Relaxed crystal structures

NaInSeS (R3m), relaxed in r2SCAN+rVV10:
{"group": "R3m", "cell": {"a": 3.892, "c": 20.245}, "sites": [["Na", "3a", 0, 0, 0], ["In", "3a", 0, 0, 0.5071], ["S", "3a", 0, 0, 0.2453], ["Se", "3a", 0, 0, 0.7635]]}

Mg2In4Se3S5 (R3m), relaxed in r2SCAN+rVV10:
{"group": "R3m", "cell": {"a": 7.752, "c": 18.983}, "sites": [["Mg", "3a", 0, 0, 0.371], ["Mg", "3a", 0, 0, 0.6308], ["In", "3a", 0, 0, 1.0034], ["In", "9b", 0.497, 0.503, 0.5066], ["Se", "9b", 0.1602, 0.8398, 0.0904], ["S", "9b", 0.8432, 0.1568, 0.9199], ["S", "3a", 0, 0, 0.244], ["S", "3a", 0, 0, 0.7633]]}

LiInSeS (R3m), relaxed in r2SCAN+rVV10:
{"group": "R3m", "cell": {"a": 3.822, "c": 18.885}, "sites": [["Li", "3a", 0, 0, 0], ["In", "3a", 0, 0, 0.508], ["S", "3a", 0, 0, 0.2535], ["Se", "3a", 0, 0, 0.7571]]}

LiInSeS (F-43m), relaxed in r2SCAN+rVV10:
{"group": "F-43m", "cell": {"a": 10.83}, "sites": [["Li", "16e", 0.1338, 0.1338, 0.1338], ["In", "16e", 0.624, 0.624, 0.624], ["S", "16e", 0.3792, 0.3792, 0.3792], ["Se", "16e", 0.8764, 0.8764, 0.8764]]}

LiInSe2 (Fd-3m), relaxed in r2SCAN+rVV10:
{"group": "Fd-3m", "origin": 2, "cell": {"a": 11.084}, "sites": [["Li", "16c", 0, 0, 0], ["In", "16d", 0.5, 0.5, 0.5], ["Se", "32e", 0.2514, 0.2514, 0.2514]]}

LiIn4AlSe3S5 (R3m), relaxed in r2SCAN+rVV10:
{"group": "R3m", "cell": {"a": 7.609, "c": 18.7}, "sites": [["Li", "3a", 0, 0, 0.371], ["Al", "3a", 0, 0, 0.6327], ["In", "3a", 0, 0, 0.0122], ["In", "9b", 0.5054, 0.4946, 0.5064], ["Se", "9b", 0.1672, 0.8328, 0.0911], ["S", "9b", 0.8359, 0.1641, 0.9238], ["S", "3a", 0, 0, 0.2492], ["S", "3a", 0, 0, 0.7588]]}

MgIn2Se2S2 (P2/m), relaxed in r2SCAN+rVV10:
{"group": "P2/m", "cell": {"a": 6.618, "b": 3.789, "c": 6.643, "beta": 111.02}, "sites": [["In", "1a", 0, 0, 0], ["In", "1e", 0.5, 0.5, 0], ["Mg", "1f", 0, 0.5, 0.5], ["S", "2m", 0.235, 0, 0.7483], ["Se", "2n", 0.7368, 0.5, 0.748]]}

Li3AgIn4Se4S4 (R3m), relaxed in r2SCAN+rVV10:
{"group": "R3m", "cell": {"a": 7.71, "c": 18.789}, "sites": [["Ag", "3a", 0, 0, 0.13], ["Li", "9b", 0.1786, 0.8214, 0.9493], ["In", "3a", 0, 0, 0.6189], ["In", "9b", 0.8318, 0.1682, 0.7861], ["S", "3a", 0, 0, 0.3726], ["S", "9b", 0.5078, 0.4922, 0.8677], ["Se", "3a", 0, 0, 0.8707], ["Se", "9b", 0.1677, 0.8323, 0.7024]]}

SrIn2Se2S2 (F222), relaxed in r2SCAN+rVV10:
{"group": "F222", "cell": {"a": 10.74, "b": 10.836, "c": 6.579}, "sites": [["Sr", "4a", 0, 0, 0], ["In", "8h", 0.25, 0.25, 0.0049], ["S", "8j", 0.0735, 0.25, 0.25], ["Se", "8i", 0.25, 0.9328, 0.25]]}

Mg2In4Se3S5 (P3m1), relaxed in r2SCAN+rVV10:
{"group": "P3m1", "cell": {"a": 3.956, "c": 25.575}, "sites": [["S", "1a", 0, 0, 0], ["In", "1b", "1/3", "2/3", 0.0426], ["Se", "1b", "1/3", "2/3", 0.1401], ["Mg", "1a", 0, 0, 0.1944], ["Se", "1c", "2/3", "1/3", 0.2486], ["In", "1c", "2/3", "1/3", 0.3461], ["S", "1a", 0, 0, 0.3886], ["S", "1b", "1/3", "2/3", 0.5045], ["In", "1a", 0, 0, 0.5471], ["Se", "1a", 0, 0, 0.6444], ["Mg", "1b", "1/3", "2/3", 0.6991], ["S", "1c", "2/3", "1/3", 0.7485], ["In", "1c", "2/3", "1/3", 0.8417], ["S", "1b", "1/3", "2/3", 0.8841]]}

Mg2In4Se3S5 (Cm), relaxed in r2SCAN+rVV10:
{"group": "Cm", "cell": {"a": 13.366, "b": 7.712, "c": 7.694, "beta": 124.79}, "sites": [["Mg", "2a", 0, 0, 0], ["Mg", "2a", 0.0072, 0, 0.5073], ["In", "2a", 0.3943, 0, 0.6571], ["In", "2a", 0.6002, 0, 0.3488], ["In", "4b", 0.2495, 0.249, 0.9999], ["Se", "2a", 0.2446, 0, 0.2437], ["Se", "2a", 0.7549, 0, 0.7596], ["Se", "2a", 0.7586, 0, 0.2545], ["S", "2a", 0.245, 0, 0.7599], ["S", "4b", 0.0117, 0.2257, 0.7639], ["S", "4b", 0.4875, 0.2756, 0.2378]]}
